Relaxed structures from a DFT study of C on Cl's site in free-standing monolayer ZrNCl (β)

They can include metastable forms and reference structures, such as a clean host or a free molecule. Learned potentials proposed many of the starting structures, and made any amorphous part.

A slab (CCl53N54Zr54, charge -2, net moment 1 μB), relaxed in r2SCAN+rVV10:
162
Lattice="16.2167 9.3627 0 -16.2167 9.3627 0 0 0 22" pbc="T T F"
Cl -0.004 2.083 7.856
Cl -8.992 5.192 7.879
Cl -5.394 5.195 7.892
Cl -1.804 5.205 7.886
Cl 1.81 5.22 7.876
Cl 5.403 5.198 7.884
Cl -14.404 8.314 7.886
Cl -10.777 8.303 7.869
Cl -7.19 8.312 7.879
Cl -3.603 8.331 7.874
Cl 3.607 8.342 7.87
Cl 7.189 8.316 7.873
Cl 10.765 8.295 7.853
Cl 0.001 8.376 7.853
Cl -12.6 11.437 7.885
Cl -9.001 11.432 7.877
Cl -5.407 11.437 7.877
Cl 5.41 11.448 7.877
Cl 9.002 11.439 7.874
Cl 12.609 11.443 7.885
Cl -1.806 11.463 7.874
Cl 1.809 11.469 7.874
Cl -7.226 14.545 7.874
Cl -3.618 14.552 7.87
Cl 0.002 14.569 7.884
Cl 3.618 14.563 7.878
Cl -1.814 17.669 7.876
Zr 1.8 1.041 9.714
Zr -3.564 4.139 9.745
Zr 3.577 4.146 9.733
Zr -7.185 4.152 9.705
Zr 0.013 4.177 9.693
Zr -12.601 7.282 9.699
Zr -8.993 7.273 9.701
Zr -5.386 7.267 9.705
Zr -1.798 7.301 9.689
Zr 1.804 7.306 9.685
Zr 5.391 7.274 9.699
Zr 8.991 7.271 9.693
Zr -10.805 10.393 9.699
Zr -7.202 10.391 9.701
Zr -3.602 10.411 9.699
Zr 0.001 10.425 9.693
Zr 3.604 10.418 9.697
Zr 7.201 10.398 9.698
Zr 10.797 10.39 9.689
Zr 14.408 10.384 9.693
Zr -9.028 13.511 9.702
Zr -5.418 13.516 9.697
Zr -1.802 13.541 9.699
Zr 1.804 13.546 9.702
Zr 5.419 13.525 9.701
Zr -3.623 16.631 9.685
Zr -0.001 16.676 9.733
N -0.002 0.027 10.142
N 1.778 3.11 10.142
N -10.79 6.233 10.146
N -7.192 6.233 10.15
N -3.587 6.238 10.146
N 3.595 6.249 10.14
N 7.193 6.232 10.144
N 0.004 6.316 10.109
N -12.571 9.339 10.13
N -8.991 9.349 10.146
N 8.987 9.348 10.139
N 12.55 9.322 10.108
N -5.396 9.355 10.149
N -1.8 9.389 10.14
N 1.804 9.395 10.137
N 5.398 9.363 10.145
N -10.816 12.472 10.146
N -7.217 12.472 10.147
N -3.607 12.49 10.145
N 0.002 12.501 10.144
N 3.609 12.498 10.147
N 7.219 12.479 10.149
N 10.823 12.471 10.146
N -5.433 15.586 10.137
N -1.812 15.609 10.14
N 1.809 15.615 10.146
N -1.752 3.092 10.165
N 0.01 4.301 11.806
N -14.32 10.348 11.841
N 14.298 10.324 11.806
N -7.195 4.155 11.871
N -3.603 4.161 11.874
N 3.621 4.178 11.872
N -8.993 7.273 11.87
N -5.393 7.274 11.871
N -1.813 7.312 11.86
N 1.819 7.319 11.856
N 5.403 7.283 11.866
N 8.995 7.273 11.862
N -10.782 10.4 11.867
N -7.197 10.395 11.869
N -3.606 10.411 11.867
N 0.001 10.42 11.863
N 3.609 10.417 11.866
N 7.2 10.401 11.867
N 10.779 10.398 11.86
N -9.013 13.519 11.868
N -5.415 13.513 11.866
N -1.804 13.526 11.866
N 1.805 13.531 11.869
N 5.418 13.519 11.869
N -3.627 16.611 11.856
N -0.006 16.623 11.873
N 3.621 16.622 11.867
Zr -5.367 3.119 12.317
Zr 5.378 3.123 12.32
Zr -10.804 6.239 12.318
Zr -7.19 6.232 12.318
Zr -3.583 6.209 12.317
Zr 3.594 6.224 12.314
Zr 7.195 6.233 12.314
Zr 0.004 6.286 12.296
Zr 12.577 9.338 12.296
Zr -12.593 9.351 12.321
Zr -9.003 9.358 12.318
Zr -5.396 9.353 12.318
Zr -1.801 9.373 12.314
Zr 1.805 9.377 12.312
Zr 5.399 9.36 12.315
Zr 9.001 9.357 12.313
Zr -7.217 12.476 12.317
Zr -3.604 12.491 12.315
Zr 0.001 12.499 12.314
Zr 3.606 12.496 12.317
Zr 7.221 12.48 12.318
Zr -5.416 15.595 12.312
Zr -1.791 15.622 12.314
Zr 1.786 15.629 12.32
Zr -0.024 0.143 12.409
Zr -1.622 3.016 12.377
Zr 1.667 3.07 12.408
C 0.076 2.037 13.464
Cl -5.403 5.2 14.147
Cl -1.772 5.196 14.134
Cl 1.795 5.228 14.14
Cl 5.416 5.211 14.146
Cl -10.78 8.304 14.145
Cl -7.194 8.317 14.139
Cl -3.599 8.331 14.139
Cl 3.607 8.339 14.137
Cl 7.2 8.321 14.135
Cl 10.779 8.301 14.138
Cl 14.388 8.315 14.139
Cl 0.003 8.36 14.138
Cl -12.592 11.434 14.142
Cl -8.994 11.438 14.14
Cl -5.404 11.44 14.137
Cl 5.409 11.444 14.137
Cl 9.004 11.435 14.139
Cl 12.631 11.42 14.133
Cl -1.804 11.451 14.135
Cl 1.806 11.453 14.136
Cl -7.214 14.556 14.135
Cl -3.617 14.553 14.137
Cl -0.003 14.551 14.146
Cl 3.616 14.554 14.14
Cl 7.219 14.555 14.139
Cl 1.82 17.672 14.142

A slab (CCl53N54Zr54, charge -2, net moment 1 μB), relaxed in HSE06:
162
Lattice="16.2183 9.3637 0 -16.2183 9.3637 0 0 0 22" pbc="T T F"
Cl -0.004 2.086 7.866
Cl -8.994 5.192 7.895
Cl -5.397 5.197 7.907
Cl -1.803 5.208 7.901
Cl 1.81 5.223 7.891
Cl 5.403 5.2 7.899
Cl -14.404 8.315 7.9
Cl -10.776 8.303 7.883
Cl -7.191 8.314 7.894
Cl -3.604 8.333 7.889
Cl 3.606 8.344 7.885
Cl 7.187 8.318 7.889
Cl 10.76 8.294 7.867
Cl 0 8.381 7.868
Cl -12.601 11.44 7.901
Cl -9.002 11.434 7.892
Cl -5.409 11.439 7.893
Cl 5.409 11.45 7.893
Cl 9.001 11.44 7.889
Cl 12.608 11.444 7.9
Cl -1.807 11.464 7.89
Cl 1.808 11.47 7.89
Cl -7.228 14.547 7.889
Cl -3.621 14.553 7.885
Cl 0.001 14.569 7.9
Cl 3.618 14.564 7.893
Cl -1.816 17.67 7.89
Zr 1.798 1.043 9.726
Zr 3.576 4.148 9.746
Zr 7.189 4.15 9.715
Zr -7.186 4.153 9.718
Zr 0.013 4.178 9.704
Zr -12.603 7.284 9.712
Zr -8.995 7.274 9.714
Zr -5.387 7.268 9.718
Zr -1.798 7.302 9.702
Zr 1.803 7.308 9.699
Zr 5.39 7.275 9.712
Zr 8.991 7.272 9.706
Zr 12.592 7.269 9.698
Zr -10.807 10.394 9.711
Zr -7.203 10.393 9.714
Zr -3.603 10.412 9.712
Zr 0 10.426 9.707
Zr 3.604 10.42 9.711
Zr 7.201 10.4 9.712
Zr 10.797 10.391 9.701
Zr 14.409 10.385 9.705
Zr -5.42 13.517 9.71
Zr -1.803 13.543 9.712
Zr 1.803 13.548 9.715
Zr 5.418 13.527 9.714
Zr -0.002 16.679 9.747
Zr -3.566 4.139 9.76
N -0.003 0.028 10.145
N 1.777 3.111 10.145
N 7.193 6.233 10.15
N 10.784 6.224 10.143
N 0.004 6.319 10.113
N 3.594 6.251 10.146
N -12.571 9.339 10.134
N 8.986 9.35 10.145
N 12.548 9.322 10.112
N -1.801 9.391 10.146
N 1.803 9.396 10.144
N -1.815 15.611 10.146
N -1.751 3.092 10.169
N -10.792 6.234 10.151
N -7.193 6.234 10.155
N -3.588 6.24 10.151
N -8.992 9.35 10.151
N -5.397 9.356 10.154
N 5.397 9.365 10.151
N -10.818 12.474 10.152
N -7.218 12.473 10.153
N -3.609 12.492 10.151
N 0.001 12.502 10.15
N 3.609 12.499 10.153
N 7.219 12.481 10.154
N 10.822 12.472 10.151
N 1.809 15.617 10.152
N 0.01 4.305 11.803
N -14.32 10.349 11.835
N 14.296 10.323 11.802
N -7.196 4.156 11.867
N -3.61 4.165 11.869
N 3.626 4.183 11.869
N 7.203 4.157 11.865
N -8.995 7.274 11.865
N -5.395 7.275 11.867
N -1.813 7.313 11.857
N 1.818 7.32 11.853
N 5.403 7.285 11.862
N 8.995 7.275 11.859
N -10.784 10.401 11.863
N -7.198 10.397 11.865
N -3.607 10.412 11.864
N 0 10.421 11.859
N 3.608 10.418 11.863
N 7.199 10.403 11.864
N 10.779 10.398 11.856
N -5.417 13.514 11.862
N -1.805 13.527 11.863
N 1.803 13.532 11.865
N 5.417 13.521 11.866
N -3.629 16.614 11.853
N -0.008 16.618 11.869
N 3.621 16.624 11.863
Zr -5.37 3.12 12.305
Zr 5.378 3.124 12.308
Zr -10.806 6.24 12.306
Zr -7.192 6.233 12.307
Zr -3.585 6.211 12.305
Zr 3.594 6.226 12.303
Zr 7.195 6.235 12.303
Zr 0.003 6.286 12.285
Zr 12.577 9.339 12.284
Zr -12.596 9.354 12.307
Zr -9.005 9.359 12.306
Zr -5.397 9.354 12.306
Zr -1.802 9.374 12.303
Zr 1.804 9.378 12.301
Zr 5.399 9.361 12.304
Zr 9.001 9.359 12.302
Zr -7.219 12.477 12.306
Zr -3.606 12.492 12.304
Zr 0 12.5 12.303
Zr 3.605 12.498 12.306
Zr 7.221 12.482 12.306
Zr -5.418 15.597 12.301
Zr -1.793 15.623 12.302
Zr 1.786 15.63 12.308
Zr -0.026 0.148 12.399
Zr -1.615 3.013 12.364
Zr 1.663 3.071 12.396
C 0.082 2.033 13.434
Cl -5.407 5.202 14.134
Cl -1.773 5.195 14.12
Cl 1.794 5.229 14.128
Cl 5.419 5.214 14.134
Cl -10.78 8.305 14.13
Cl -7.195 8.318 14.125
Cl -3.601 8.333 14.126
Cl 3.607 8.342 14.124
Cl 7.199 8.323 14.122
Cl 10.778 8.302 14.124
Cl 14.387 8.315 14.127
Cl 0.002 8.361 14.124
Cl -12.592 11.437 14.127
Cl -8.993 11.439 14.127
Cl -5.405 11.442 14.123
Cl 5.408 11.445 14.123
Cl 9.002 11.437 14.126
Cl 12.632 11.422 14.119
Cl -1.805 11.451 14.122
Cl 1.805 11.453 14.122
Cl -0.004 14.548 14.134
Cl -7.215 14.558 14.122
Cl -3.619 14.552 14.124
Cl 3.617 14.554 14.127
Cl 7.219 14.557 14.125
Cl 1.819 17.672 14.128

A slab (CCl53N54Zr54, charge +2, net moment 1 μB), relaxed in HSE06:
162
Lattice="16.2183 9.3637 0 -16.2183 9.3637 0 0 0 22" pbc="T T F"
Cl -3.551 2.077 7.929
Cl -0.026 2.096 7.87
Cl 3.598 2.081 7.865
Cl 1.804 5.119 7.946
Cl -9.037 5.244 7.903
Cl -5.399 5.198 7.901
Cl -1.772 5.158 7.929
Cl 5.392 5.171 7.898
Cl -14.419 8.328 7.865
Cl -7.258 8.326 7.903
Cl -3.609 8.295 7.889
Cl 0.006 8.286 7.893
Cl 3.604 8.32 7.876
Cl 7.221 8.328 7.873
Cl 10.848 8.337 7.893
Cl -9.064 11.429 7.919
Cl -5.429 11.426 7.879
Cl -1.799 11.431 7.873
Cl 1.807 11.455 7.88
Cl 5.411 11.474 7.879
Cl 9.032 11.463 7.889
Cl -7.215 14.557 7.88
Cl -3.601 14.567 7.876
Cl 0.02 14.594 7.898
Cl 3.59 14.62 7.919
Cl -1.729 17.727 7.946
Cl -10.934 8.394 7.976
Zr 1.772 1.058 9.475
Zr -7.207 4.172 9.68
Zr -3.6 4.159 9.692
Zr 0.018 4.156 9.746
Zr 3.634 4.181 9.701
Zr -9.027 7.293 9.704
Zr -5.415 7.277 9.68
Zr -1.803 7.273 9.682
Zr 1.809 7.295 9.682
Zr 5.424 7.306 9.653
Zr 9.015 7.287 9.662
Zr -7.226 10.398 9.678
Zr -3.615 10.385 9.658
Zr -0.001 10.398 9.662
Zr 3.612 10.414 9.657
Zr 7.219 10.424 9.658
Zr 10.82 10.409 9.682
Zr 14.43 10.391 9.746
Zr -9.001 13.524 9.675
Zr -5.411 13.513 9.657
Zr -1.813 13.498 9.653
Zr 1.808 13.518 9.675
Zr 5.403 13.544 9.678
Zr -3.611 16.635 9.682
Zr -0.002 16.611 9.701
Zr -12.644 7.314 9.752
Zr -10.854 10.414 9.752
N -5.394 3.128 10.142
N -3.603 6.229 10.142
N 7.213 6.24 10.117
N -7.223 6.251 10.141
N 3.618 6.267 10.121
N -5.423 9.352 10.123
N -1.803 9.351 10.119
N 1.808 9.37 10.117
N 5.418 9.385 10.106
N 9.021 9.371 10.119
N -7.217 12.477 10.123
N -3.616 12.464 10.106
N 0.005 12.482 10.117
N 3.607 12.496 10.123
N 7.21 12.505 10.123
N -5.409 15.598 10.117
N -1.816 15.582 10.121
N 1.834 3.02 10.248
N -1.768 3.101 10.19
N 0.009 6.223 10.157
N -10.845 6.272 10.16
N -16.115 9.386 10.248
N -9.052 9.378 10.16
N 12.636 9.366 10.157
N -10.821 12.471 10.166
N 1.81 15.621 10.166
N -12.806 9.474 10.299
N -7.199 4.165 11.832
N -3.585 4.15 11.846
N 7.217 4.166 11.829
N 3.684 4.264 11.846
N -5.404 7.274 11.832
N -1.805 7.282 11.837
N 1.81 7.302 11.832
N 5.437 7.322 11.808
N 9.014 7.289 11.814
N -7.213 10.397 11.829
N -3.613 10.385 11.812
N -0.003 10.398 11.814
N 3.612 10.413 11.811
N 7.22 10.422 11.812
N 10.812 10.408 11.837
N -5.41 13.514 11.811
N -1.821 13.479 11.808
N 1.802 13.515 11.829
N 5.41 13.533 11.829
N -0.049 16.526 11.846
N -3.616 16.631 11.832
N 0.021 4.185 11.91
N -12.607 7.32 11.891
N -9.014 7.285 11.853
N -10.841 10.379 11.891
N 14.407 10.375 11.91
Zr -1.826 3.135 12.299
Zr 5.45 3.149 12.319
Zr -7.205 6.241 12.292
Zr -3.609 6.248 12.292
Zr -0.007 6.297 12.308
Zr 3.655 6.339 12.283
Zr 7.224 6.258 12.271
Zr 12.564 9.342 12.308
Zr -8.995 9.359 12.307
Zr -5.409 9.355 12.277
Zr -1.809 9.368 12.274
Zr 1.808 9.385 12.271
Zr 5.424 9.396 12.265
Zr 9.003 9.368 12.274
Zr -7.198 12.48 12.277
Zr -3.623 12.454 12.265
Zr -0.006 12.463 12.272
Zr 3.613 12.479 12.277
Zr 7.214 12.492 12.277
Zr 10.805 12.486 12.292
Zr -1.86 15.514 12.283
Zr -5.421 15.59 12.271
Zr 1.8 15.554 12.319
Zr 5.417 15.595 12.307
Zr 1.897 3.397 12.364
Zr -12.575 9.341 12.412
Zr -0.191 18.507 12.364
N 1.585 1.166 12.519
C 0.771 1.635 13.326
Cl -3.572 2.078 14.097
Cl 3.709 2.191 14.135
Cl -9.006 5.199 14.08
Cl -5.395 5.196 14.074
Cl -1.783 5.176 14.097
Cl 1.837 5.301 14.135
Cl 5.445 5.253 14.078
Cl -10.814 8.324 14.127
Cl -7.203 8.322 14.08
Cl -3.604 8.318 14.068
Cl 0 8.341 14.074
Cl 7.219 8.34 14.057
Cl 10.797 8.315 14.074
Cl 3.628 8.36 14.066
Cl -5.407 11.434 14.061
Cl -1.811 11.426 14.057
Cl 1.804 11.438 14.06
Cl 9.015 11.447 14.068
Cl -8.993 11.453 14.079
Cl 5.414 11.451 14.061
Cl -3.624 14.527 14.066
Cl -0.025 14.507 14.078
Cl 3.606 14.546 14.079
Cl -7.202 14.567 14.06
Cl 1.759 17.541 14.135
Cl -1.87 17.607 14.135

A slab (CCl53N54Zr54, charge +1), relaxed in HSE06:
162
Lattice="16.2183 9.3637 0 -16.2183 9.3637 0 0 0 22" pbc="T T F"
Cl -3.573 2.077 7.902
Cl 0.002 2.08 7.882
Cl 3.575 2.066 7.891
Cl -9.03 5.234 7.89
Cl -5.404 5.201 7.885
Cl -1.783 5.178 7.902
Cl 1.806 5.164 7.914
Cl 5.398 5.18 7.886
Cl -7.245 8.324 7.89
Cl -3.609 8.306 7.878
Cl 0.003 8.305 7.881
Cl 3.607 8.328 7.87
Cl 7.217 8.327 7.868
Cl 10.83 8.33 7.881
Cl -14.418 8.355 7.891
Cl -10.905 8.377 7.948
Cl -9.047 11.431 7.9
Cl -5.423 11.429 7.873
Cl -1.801 11.435 7.868
Cl 1.807 11.454 7.873
Cl 5.411 11.467 7.873
Cl 9.023 11.458 7.878
Cl -7.214 14.557 7.873
Cl -3.607 14.561 7.87
Cl 0.015 14.584 7.886
Cl 3.597 14.604 7.9
Cl -1.767 17.703 7.914
Zr 1.76 1.064 9.599
Zr -7.208 4.17 9.676
Zr -3.601 4.16 9.679
Zr 0.014 4.169 9.716
Zr 3.631 4.18 9.695
Zr -12.64 7.312 9.735
Zr -9.025 7.292 9.696
Zr -5.413 7.279 9.676
Zr -1.803 7.28 9.676
Zr 1.809 7.295 9.677
Zr 5.42 7.3 9.658
Zr 9.012 7.284 9.664
Zr -10.85 10.411 9.735
Zr -7.225 10.398 9.676
Zr -3.614 10.391 9.661
Zr 0 10.402 9.664
Zr 3.611 10.414 9.661
Zr 7.215 10.419 9.661
Zr 10.815 10.406 9.676
Zr 14.417 10.389 9.716
Zr -9.004 13.521 9.674
Zr -5.411 13.515 9.661
Zr -1.81 13.505 9.658
Zr 1.809 13.522 9.674
Zr 5.403 13.542 9.676
Zr -3.611 16.635 9.677
Zr -0.002 16.614 9.695
N -5.399 3.126 10.129
N -7.22 6.249 10.131
N -3.604 6.234 10.129
N 0.006 6.24 10.141
N 7.211 6.24 10.115
N -10.836 6.265 10.147
N 3.616 6.268 10.116
N -9.042 9.373 10.147
N -5.419 9.354 10.119
N -1.804 9.357 10.117
N 1.807 9.373 10.115
N 5.415 9.381 10.108
N 9.015 9.369 10.116
N 12.619 9.36 10.14
N -10.811 12.469 10.147
N -7.214 12.477 10.119
N -3.614 12.468 10.108
N 0.004 12.483 10.115
N 3.608 12.494 10.119
N 7.21 12.501 10.119
N -5.411 15.597 10.115
N -1.819 15.583 10.116
N 1.816 15.613 10.147
N -1.779 3.108 10.154
N 1.819 3.085 10.187
N -16.179 9.367 10.187
N -12.755 9.445 10.26
N -7.201 4.164 11.827
N -3.591 4.154 11.831
N 3.701 4.249 11.839
N -9.013 7.284 11.845
N -5.405 7.276 11.827
N -1.808 7.284 11.831
N 1.808 7.299 11.828
N 5.433 7.314 11.812
N 9.013 7.287 11.816
N -7.212 10.398 11.826
N -3.613 10.389 11.814
N -0.003 10.4 11.816
N 3.611 10.411 11.813
N 7.217 10.419 11.814
N 10.808 10.409 11.831
N -9 13.529 11.826
N -5.409 13.516 11.813
N -1.816 13.487 11.812
N 1.804 13.515 11.826
N 5.409 13.532 11.826
N -0.027 16.519 11.839
N -3.615 16.633 11.828
N -0.003 4.188 11.879
N -12.605 7.314 11.873
N -10.835 10.38 11.873
N 14.392 10.394 11.879
N 1.626 1.142 12.24
Zr -5.41 3.123 12.28
Zr -1.819 3.131 12.27
Zr 5.435 3.139 12.307
Zr 1.868 3.334 12.341
Zr -10.808 6.24 12.295
Zr -7.207 6.242 12.283
Zr -3.607 6.245 12.28
Zr -0.006 6.284 12.294
Zr 3.647 6.309 12.278
Zr 7.22 6.251 12.269
Zr 12.575 9.348 12.293
Zr -9.006 9.361 12.295
Zr -5.411 9.357 12.272
Zr -1.808 9.368 12.27
Zr 1.807 9.378 12.268
Zr 5.419 9.387 12.265
Zr 9.004 9.367 12.27
Zr -7.203 12.48 12.274
Zr -3.618 12.462 12.265
Zr -0.002 12.47 12.269
Zr 3.611 12.482 12.274
Zr 7.212 12.493 12.272
Zr -1.839 15.536 12.278
Zr -5.416 15.594 12.268
Zr 1.801 15.572 12.307
Zr -0.151 18.564 12.341
Zr -12.605 9.358 12.382
C 0.839 1.596 13.183
Cl -3.577 2.084 14.089
Cl 3.694 2.144 14.132
Cl -9.005 5.199 14.078
Cl -5.396 5.196 14.071
Cl -1.791 5.177 14.089
Cl 5.447 5.247 14.086
Cl 1.823 5.28 14.117
Cl -10.815 8.325 14.11
Cl -7.203 8.32 14.078
Cl -3.605 8.318 14.069
Cl -0.003 8.337 14.073
Cl 7.219 8.339 14.062
Cl 10.799 8.319 14.073
Cl 3.623 8.351 14.068
Cl -8.991 11.45 14.08
Cl -5.407 11.436 14.065
Cl -1.811 11.428 14.062
Cl 1.804 11.436 14.064
Cl 5.414 11.449 14.065
Cl 9.014 11.448 14.069
Cl -3.619 14.536 14.068
Cl -0.018 14.508 14.086
Cl 3.61 14.546 14.08
Cl -7.2 14.568 14.064
Cl -1.859 17.63 14.117
Cl 1.792 17.577 14.131

A slab (CCl53N54Zr54, net moment 1 μB), relaxed in HSE06:
162
Lattice="16.2183 9.3637 0 -16.2183 9.3637 0 0 0 22" pbc="T T F"
Cl -3.586 2.08 7.897
Cl 0.024 2.067 7.935
Cl -9.017 5.224 7.895
Cl -5.4 5.198 7.893
Cl -1.792 5.187 7.897
Cl 1.805 5.2 7.901
Cl 5.401 5.187 7.889
Cl -7.231 8.318 7.895
Cl -3.61 8.31 7.882
Cl -0.001 8.334 7.874
Cl 3.609 8.342 7.87
Cl 7.209 8.327 7.871
Cl 10.803 8.319 7.874
Cl -10.874 8.359 7.945
Cl -9.035 11.429 7.904
Cl -5.422 11.426 7.878
Cl -1.805 11.442 7.871
Cl 1.809 11.462 7.876
Cl 5.414 11.467 7.878
Cl 9.019 11.457 7.882
Cl -7.22 14.551 7.876
Cl -3.618 14.552 7.87
Cl 0.011 14.578 7.889
Cl 3.605 14.595 7.904
Cl -1.798 17.685 7.901
Cl 3.564 2.064 7.954
Cl -14.422 8.367 7.954
Zr -7.201 4.168 9.692
Zr -3.59 4.154 9.7
Zr 0.01 4.193 9.704
Zr 3.627 4.182 9.707
Zr -12.632 7.308 9.747
Zr -9.02 7.288 9.71
Zr -5.408 7.274 9.692
Zr -1.805 7.292 9.682
Zr 1.809 7.308 9.68
Zr 5.416 7.3 9.671
Zr 9.004 7.279 9.675
Zr -10.843 10.407 9.747
Zr -7.222 10.393 9.691
Zr -3.615 10.395 9.676
Zr 0 10.412 9.675
Zr 3.611 10.421 9.674
Zr 7.21 10.419 9.676
Zr 10.803 10.402 9.682
Zr 14.394 10.38 9.704
Zr -9.01 13.516 9.689
Zr -5.417 13.511 9.674
Zr -1.812 13.508 9.671
Zr 1.81 13.53 9.689
Zr 5.408 13.543 9.691
Zr -3.622 16.628 9.68
Zr -0.006 16.616 9.707
Zr 1.758 1.066 9.786
N -5.393 3.124 10.138
N -7.211 6.244 10.143
N -3.6 6.23 10.138
N 7.206 6.239 10.123
N 0.002 6.28 10.13
N 3.614 6.278 10.119
N 12.583 9.343 10.13
N -5.414 9.35 10.131
N -1.806 9.369 10.124
N 1.807 9.386 10.12
N 5.412 9.382 10.118
N 9.003 9.364 10.124
N -7.215 12.472 10.131
N -3.617 12.471 10.118
N 0.002 12.488 10.123
N 3.612 12.497 10.131
N 7.216 12.499 10.131
N -5.423 15.591 10.12
N -1.828 15.58 10.119
N -1.766 3.1 10.154
N 1.797 3.151 10.179
N -10.82 6.256 10.156
N -9.026 9.364 10.156
N 16.19 9.353 10.179
N -10.807 12.474 10.154
N 1.814 15.607 10.154
N -12.687 9.406 10.256
N -3.574 4.144 11.843
N -7.194 4.161 11.842
N 3.7 4.247 11.844
N -5.398 7.272 11.842
N -1.817 7.299 11.839
N 1.813 7.311 11.832
N 5.431 7.314 11.824
N 9.008 7.285 11.827
N -7.205 10.397 11.842
N -3.614 10.394 11.829
N -0.003 10.405 11.827
N 3.611 10.414 11.827
N 7.212 10.417 11.829
N 10.791 10.409 11.839
N -8.997 13.53 11.841
N -5.411 13.514 11.827
N -1.816 13.489 11.824
N 1.805 13.511 11.841
N 5.414 13.526 11.842
N -0.026 16.52 11.844
N -3.623 16.623 11.832
N -0.022 4.251 11.867
N -12.603 7.281 11.886
N -9.005 7.28 11.859
N -10.805 10.396 11.886
N 14.328 10.378 11.867
N 1.739 1.077 12.082
Zr -5.394 3.12 12.289
Zr -1.766 3.101 12.264
Zr 5.423 3.136 12.316
Zr 1.812 3.32 12.324
Zr -7.202 6.239 12.294
Zr -3.597 6.232 12.289
Zr 7.214 6.247 12.279
Zr -0.008 6.306 12.291
Zr 3.641 6.297 12.28
Zr 12.555 9.339 12.291
Zr -9.004 9.362 12.307
Zr -5.407 9.353 12.285
Zr -1.809 9.375 12.28
Zr 1.808 9.383 12.275
Zr 5.414 9.384 12.276
Zr 8.997 9.364 12.28
Zr -7.207 12.478 12.286
Zr -3.618 12.467 12.276
Zr -0.001 12.477 12.279
Zr 3.611 12.487 12.286
Zr 7.216 12.491 12.285
Zr -1.83 15.547 12.28
Zr -5.42 15.592 12.275
Zr 1.798 15.584 12.316
Zr 5.41 15.602 12.307
Zr -0.168 18.62 12.324
Zr -12.599 9.355 12.391
C 0.861 1.584 13.078
Cl -3.58 2.077 14.104
Cl 3.688 2.134 14.128
Cl -8.997 5.193 14.097
Cl -5.39 5.193 14.088
Cl -1.787 5.183 14.104
Cl 1.815 5.277 14.114
Cl 5.445 5.251 14.104
Cl -10.796 8.314 14.13
Cl -7.193 8.317 14.097
Cl -3.603 8.32 14.087
Cl -0.003 8.348 14.09
Cl 7.215 8.338 14.08
Cl 10.789 8.313 14.09
Cl 3.62 8.351 14.083
Cl -5.402 11.437 14.085
Cl -1.811 11.431 14.08
Cl 1.804 11.435 14.083
Cl 5.415 11.445 14.085
Cl 9.013 11.445 14.087
Cl -8.976 11.453 14.103
Cl -3.62 14.538 14.083
Cl -0.023 14.507 14.104
Cl 3.614 14.532 14.103
Cl -7.199 14.569 14.083
Cl -1.86 17.639 14.114
Cl 1.798 17.587 14.128
